Relaxed structures from a DFT study of Al(acac) adsorbed on Rh(211)

They can include metastable forms and reference structures, such as a clean host or a free molecule. Learned potentials proposed many of the starting structures, and made any amorphous part.

A slab (AlC5H7O2Rh72), relaxed in rev-vdW-DF2 with the first 36 atoms held:
87
Lattice="10.4379 0 0 -2.0876 10.227 0 0 0 25" pbc="T T F"
Rh 9.394 0.852 6
Rh 7.307 2.557 6
Rh 5.219 4.261 6
Rh 3.131 5.966 6
Rh 1.044 7.67 6
Rh -1.044 9.375 6
Rh 3.479 0 6.778
Rh 1.392 1.704 6.778
Rh -0.696 3.409 6.778
Rh 7.654 5.114 6.778
Rh 5.567 6.818 6.778
Rh 3.479 8.523 6.778
Rh 5.915 0.852 7.556
Rh 3.827 2.557 7.556
Rh 1.74 4.261 7.556
Rh -0.348 5.966 7.556
Rh 8.002 7.67 7.556
Rh 5.915 9.375 7.556
Rh 0 0 8.334
Rh 8.35 1.704 8.334
Rh 6.263 3.409 8.334
Rh 4.175 5.114 8.334
Rh 2.088 6.818 8.334
Rh 0 8.523 8.334
Rh 2.436 0.852 9.112
Rh 0.348 2.557 9.112
Rh 8.698 4.261 9.112
Rh 6.611 5.966 9.112
Rh 4.523 7.67 9.112
Rh 2.436 9.375 9.112
Rh 6.959 0 9.89
Rh 4.871 1.704 9.89
Rh 2.783 3.409 9.89
Rh 0.696 5.114 9.89
Rh -1.392 6.818 9.89
Rh 6.959 8.523 9.89
Rh 3.13 5.964 10.644
Rh 9.385 0.841 10.653
Rh 7.288 2.545 10.65
Rh 5.206 4.246 10.655
Rh 1.031 7.655 10.655
Rh -1.052 9.355 10.65
Rh 1.371 1.681 11.402
Rh 9.724 3.384 11.402
Rh 7.638 5.091 11.401
Rh 5.55 6.796 11.4
Rh 3.461 8.502 11.4
Rh 1.373 10.207 11.401
Rh 5.938 0.834 12.213
Rh 3.828 2.55 12.184
Rh 1.751 4.275 12.162
Rh -0.355 5.965 12.184
Rh 7.979 7.69 12.213
Rh 5.919 9.379 12.178
Rh 8.338 1.701 13.03
Rh 6.265 3.405 13.038
Rh 4.169 5.109 13.043
Rh 2.085 6.811 13.043
Rh -0.004 8.524 13.038
Rh 8.349 10.215 13.03
Rh 2.427 0.841 13.706
Rh 0.372 2.586 13.739
Rh 8.689 4.251 13.706
Rh 6.598 5.931 13.693
Rh 4.497 7.639 13.694
Rh 2.404 9.356 13.693
Rh 4.818 1.672 14.416
Rh 2.764 3.378 14.42
Rh 0.669 5.088 14.42
Rh 9.025 6.76 14.416
Rh 6.915 8.434 14.496
Rh 4.793 10.166 14.495
Al 9.661 1.172 15.302
O 8.235 1.518 16.378
C 5.879 9.328 16.435
O 8.194 10.074 16.382
C 7.42 0.463 16.513
C 7.323 9.065 16.514
H 5.232 8.535 16.818
H 5.675 1.621 16.983
H 8.806 7.584 16.982
H 7.122 7.064 17.333
C 7.817 7.913 17.349
H 3.414 10.094 17.335
C 6.194 0.718 17.35
H 6.502 0.916 18.393
H 7.951 8.252 18.393

A slab (AlC5H7O2Rh72), relaxed in rev-vdW-DF2 with the first 36 atoms held:
87
Lattice="10.4379 0 0 -2.0876 10.227 0 0 0 25" pbc="T T F"
Rh 9.394 0.852 6
Rh 7.307 2.557 6
Rh 5.219 4.261 6
Rh 3.131 5.966 6
Rh 1.044 7.67 6
Rh -1.044 9.375 6
Rh 3.479 0 6.778
Rh 1.392 1.704 6.778
Rh -0.696 3.409 6.778
Rh 7.654 5.114 6.778
Rh 5.567 6.818 6.778
Rh 3.479 8.523 6.778
Rh 5.915 0.852 7.556
Rh 3.827 2.557 7.556
Rh 1.74 4.261 7.556
Rh -0.348 5.966 7.556
Rh 8.002 7.67 7.556
Rh 5.915 9.375 7.556
Rh 0 0 8.334
Rh 8.35 1.704 8.334
Rh 6.263 3.409 8.334
Rh 4.175 5.114 8.334
Rh 2.088 6.818 8.334
Rh 0 8.523 8.334
Rh 2.436 0.852 9.112
Rh 0.348 2.557 9.112
Rh 8.698 4.261 9.112
Rh 6.611 5.966 9.112
Rh 4.523 7.67 9.112
Rh 2.436 9.375 9.112
Rh 6.959 0 9.89
Rh 4.871 1.704 9.89
Rh 2.783 3.409 9.89
Rh 0.696 5.114 9.89
Rh -1.392 6.818 9.89
Rh 6.959 8.523 9.89
Rh 7.299 2.536 10.642
Rh 5.208 4.249 10.648
Rh 3.112 5.957 10.643
Rh -1.048 9.371 10.647
Rh 9.385 0.837 10.654
Rh 1.028 7.657 10.653
Rh 1.378 1.686 11.408
Rh 9.723 3.388 11.403
Rh 7.634 5.093 11.409
Rh 5.551 6.793 11.413
Rh 3.464 8.504 11.405
Rh 1.372 10.208 11.403
Rh 5.901 0.864 12.187
Rh 3.826 2.549 12.196
Rh 1.753 4.247 12.207
Rh -0.34 5.958 12.191
Rh 8.009 7.675 12.169
Rh 5.912 9.372 12.177
Rh 8.351 1.706 13.038
Rh 6.277 3.404 12.993
Rh 4.153 5.115 13.012
Rh 2.093 6.824 13.02
Rh 0.001 8.522 13.045
Rh 8.346 10.219 13.043
Rh 2.427 0.827 13.704
Rh 0.319 2.538 13.693
Rh 8.69 4.257 13.708
Rh 4.512 7.666 13.709
Rh 2.433 9.383 13.698
Rh 6.619 5.963 13.782
Rh 0.656 5.107 14.425
Rh 9.014 6.788 14.418
Rh 6.921 8.488 14.42
Rh 4.852 10.176 14.407
Rh 4.889 1.692 14.522
Rh 2.714 3.396 14.508
Al 5.264 4.501 15.244
O 5.584 2.911 16.214
H 1.424 5.718 16.39
O 4.068 5.087 16.48
C 4.491 2.175 16.57
C 3.181 2.823 16.568
C 3.016 4.256 16.551
H 2.354 2.219 16.951
C 1.754 4.886 17.067
H 0.942 4.158 17.194
H 5.699 0.531 17.251
H 3.937 0.294 17.45
C 4.752 1.028 17.504
H 1.956 5.382 18.033
H 4.818 1.402 18.541

A slab (AlC5H7O2Rh72), relaxed in rev-vdW-DF2 with the first 36 atoms held:
87
Lattice="10.4379 0 0 -2.0876 10.227 0 0 0 25" pbc="T T F"
Rh 9.394 0.852 6
Rh 7.307 2.557 6
Rh 5.219 4.261 6
Rh 3.131 5.966 6
Rh 1.044 7.67 6
Rh -1.044 9.375 6
Rh 3.479 0 6.778
Rh 1.392 1.704 6.778
Rh -0.696 3.409 6.778
Rh 7.654 5.114 6.778
Rh 5.567 6.818 6.778
Rh 3.479 8.523 6.778
Rh 5.915 0.852 7.556
Rh 3.827 2.557 7.556
Rh 1.74 4.261 7.556
Rh -0.348 5.966 7.556
Rh 8.002 7.67 7.556
Rh 5.915 9.375 7.556
Rh 0 0 8.334
Rh 8.35 1.704 8.334
Rh 6.263 3.409 8.334
Rh 4.175 5.114 8.334
Rh 2.088 6.818 8.334
Rh 0 8.523 8.334
Rh 2.436 0.852 9.112
Rh 0.348 2.557 9.112
Rh 8.698 4.261 9.112
Rh 6.611 5.966 9.112
Rh 4.523 7.67 9.112
Rh 2.436 9.375 9.112
Rh 6.959 0 9.89
Rh 4.871 1.704 9.89
Rh 2.783 3.409 9.89
Rh 0.696 5.114 9.89
Rh -1.392 6.818 9.89
Rh 6.959 8.523 9.89
Rh 7.287 2.543 10.646
Rh 3.127 5.961 10.648
Rh -1.047 9.357 10.641
Rh 9.377 0.842 10.654
Rh 5.206 4.248 10.655
Rh 1.035 7.655 10.653
Rh 1.366 1.684 11.41
Rh 9.719 3.383 11.406
Rh 7.636 5.089 11.402
Rh 5.55 6.795 11.403
Rh 3.466 8.501 11.4
Rh 1.373 10.209 11.401
Rh 5.936 0.837 12.202
Rh 3.824 2.557 12.177
Rh 1.746 4.269 12.166
Rh -0.356 5.971 12.183
Rh 7.992 7.673 12.181
Rh 5.926 9.352 12.205
Rh 6.258 3.414 13.036
Rh 4.168 5.114 13.046
Rh 2.079 6.817 13.048
Rh 0.002 8.529 13.029
Rh -2.082 10.202 13.009
Rh 8.337 1.716 13.054
Rh 2.429 0.847 13.708
Rh 8.685 4.261 13.709
Rh 6.599 5.942 13.7
Rh 4.492 7.651 13.694
Rh 2.433 9.37 13.696
Rh 0.341 2.586 13.75
Rh 4.82 1.676 14.414
Rh 2.754 3.373 14.419
Rh 0.66 5.088 14.417
Rh 9.029 6.771 14.408
Rh 6.909 0.027 14.455
Rh 6.93 8.465 14.542
Al 9.64 0.917 15.204
O 8.248 0.263 16.292
O 0.498 0.373 16.422
H 0.446 8.894 16.438
C 6.319 9.126 16.486
C 7.652 8.558 16.643
C -1.602 9.348 16.739
H 4.208 8.783 16.769
H 7.702 7.556 17.075
H 5.243 7.381 17.158
C 5.169 8.475 17.209
C -0.313 8.782 17.233
H -0.394 7.724 17.512
H 0.035 9.376 18.093
H 5.183 8.786 18.268

A slab (AlC5H7O2Rh72), relaxed in rev-vdW-DF2 with the first 36 atoms held:
87
Lattice="10.4379 0 0 -2.0876 10.227 0 0 0 25" pbc="T T F"
Rh 9.394 0.852 6
Rh 7.307 2.557 6
Rh 5.219 4.261 6
Rh 3.131 5.966 6
Rh 1.044 7.67 6
Rh -1.044 9.375 6
Rh 3.479 0 6.778
Rh 1.392 1.704 6.778
Rh -0.696 3.409 6.778
Rh 7.654 5.114 6.778
Rh 5.567 6.818 6.778
Rh 3.479 8.523 6.778
Rh 5.915 0.852 7.556
Rh 3.827 2.557 7.556
Rh 1.74 4.261 7.556
Rh -0.348 5.966 7.556
Rh 8.002 7.67 7.556
Rh 5.915 9.375 7.556
Rh 0 0 8.334
Rh 8.35 1.704 8.334
Rh 6.263 3.409 8.334
Rh 4.175 5.114 8.334
Rh 2.088 6.818 8.334
Rh 0 8.523 8.334
Rh 2.436 0.852 9.112
Rh 0.348 2.557 9.112
Rh 8.698 4.261 9.112
Rh 6.611 5.966 9.112
Rh 4.523 7.67 9.112
Rh 2.436 9.375 9.112
Rh 6.959 0 9.89
Rh 4.871 1.704 9.89
Rh 2.783 3.409 9.89
Rh 0.696 5.114 9.89
Rh -1.392 6.818 9.89
Rh 6.959 8.523 9.89
Rh 9.393 0.851 10.644
Rh 5.211 4.241 10.65
Rh 7.294 2.542 10.655
Rh 3.122 5.955 10.653
Rh 1.026 7.658 10.65
Rh -1.056 9.36 10.655
Rh 1.375 1.682 11.4
Rh 9.724 3.388 11.4
Rh 7.635 5.093 11.401
Rh 5.546 6.795 11.402
Rh 3.461 8.498 11.402
Rh 1.376 10.204 11.401
Rh 5.908 0.851 12.184
Rh 3.804 2.576 12.213
Rh 1.743 4.265 12.178
Rh -0.324 5.947 12.213
Rh 8.003 7.663 12.184
Rh 5.926 9.389 12.162
Rh 8.347 1.697 13.043
Rh 6.258 3.41 13.038
Rh 4.174 5.101 13.03
Rh 2.076 6.814 13.03
Rh 0.002 8.518 13.038
Rh 8.344 10.222 13.043
Rh 2.423 0.818 13.693
Rh 0.322 2.525 13.694
Rh 8.667 4.242 13.693
Rh 6.602 5.955 13.706
Rh 4.547 7.7 13.738
Rh 2.426 9.364 13.706
Rh 4.85 1.646 14.416
Rh 8.993 6.786 14.416
Rh 6.939 8.492 14.42
Rh 4.845 10.201 14.42
Rh 2.741 3.321 14.496
Rh 0.618 5.052 14.495
Al 3.401 6.285 15.302
C 1.709 4.211 16.436
O 4.024 4.959 16.381
O 1.976 6.629 16.379
C 3.153 3.95 16.514
C 1.162 5.573 16.513
H 1.062 3.419 16.82
H 4.633 2.462 16.966
H -0.59 6.726 16.974
H 2.95 1.952 17.338
C 3.65 2.797 17.346
H -0.754 4.973 17.338
C -0.066 5.828 17.348
H 3.799 3.136 18.387
H 0.24 6.035 18.389

A slab (AlC5H7O2Rh72), relaxed in rev-vdW-DF2 with the first 36 atoms held:
87
Lattice="10.4379 0 0 -2.0876 10.227 0 0 0 25" pbc="T T F"
Rh 9.394 0.852 6
Rh 7.307 2.557 6
Rh 5.219 4.261 6
Rh 3.131 5.966 6
Rh 1.044 7.67 6
Rh -1.044 9.375 6
Rh 3.479 0 6.778
Rh 1.392 1.704 6.778
Rh -0.696 3.409 6.778
Rh 7.654 5.114 6.778
Rh 5.567 6.818 6.778
Rh 3.479 8.523 6.778
Rh 5.915 0.852 7.556
Rh 3.827 2.557 7.556
Rh 1.74 4.261 7.556
Rh -0.348 5.966 7.556
Rh 8.002 7.67 7.556
Rh 5.915 9.375 7.556
Rh 0 0 8.334
Rh 8.35 1.704 8.334
Rh 6.263 3.409 8.334
Rh 4.175 5.114 8.334
Rh 2.088 6.818 8.334
Rh 0 8.523 8.334
Rh 2.436 0.852 9.112
Rh 0.348 2.557 9.112
Rh 8.698 4.261 9.112
Rh 6.611 5.966 9.112
Rh 4.523 7.67 9.112
Rh 2.436 9.375 9.112
Rh 6.959 0 9.89
Rh 4.871 1.704 9.89
Rh 2.783 3.409 9.89
Rh 0.696 5.114 9.89
Rh -1.392 6.818 9.89
Rh 6.959 8.523 9.89
Rh 9.389 0.848 10.648
Rh 5.215 4.243 10.642
Rh 1.024 7.656 10.646
Rh 7.298 2.542 10.653
Rh 3.115 5.955 10.654
Rh -1.057 9.361 10.655
Rh 1.375 1.681 11.403
Rh 9.729 3.387 11.4
Rh 7.635 5.095 11.401
Rh 5.541 6.797 11.41
Rh 3.456 8.496 11.407
Rh 1.373 10.202 11.402
Rh 5.907 0.857 12.183
Rh 3.816 2.559 12.181
Rh 1.75 4.238 12.204
Rh -0.328 5.951 12.201
Rh 7.998 7.67 12.177
Rh 5.92 9.382 12.166
Rh 10.43 0 13.046
Rh 8.341 1.703 13.048
Rh 6.264 3.415 13.03
Rh 4.18 5.088 13.01
Rh -0.005 8.527 13.035
Rh 2.074 6.83 13.053
Rh 2.423 0.827 13.699
Rh 0.316 2.536 13.693
Rh 8.695 4.256 13.695
Rh 6.604 5.96 13.708
Rh 2.421 9.374 13.709
Rh 4.515 7.697 13.752
Rh 4.852 1.657 14.408
Rh 8.995 6.789 14.414
Rh 6.928 8.486 14.419
Rh 4.834 10.2 14.417
Rh 2.752 3.35 14.541
Rh 0.645 5.141 14.453
Al 3.377 6.027 15.207
O 1.974 5.381 16.289
O 4.663 5.472 16.431
H 6.688 3.757 16.465
C 2.122 4.016 16.482
C 3.449 3.439 16.648
H 0.006 3.688 16.748
C 4.638 4.22 16.748
H 1.028 2.277 17.141
H 3.49 2.436 17.08
C 0.961 3.372 17.195
C 5.92 3.642 17.25
H 5.83 2.583 17.518
H 6.261 4.226 18.12
H 0.969 3.68 18.256
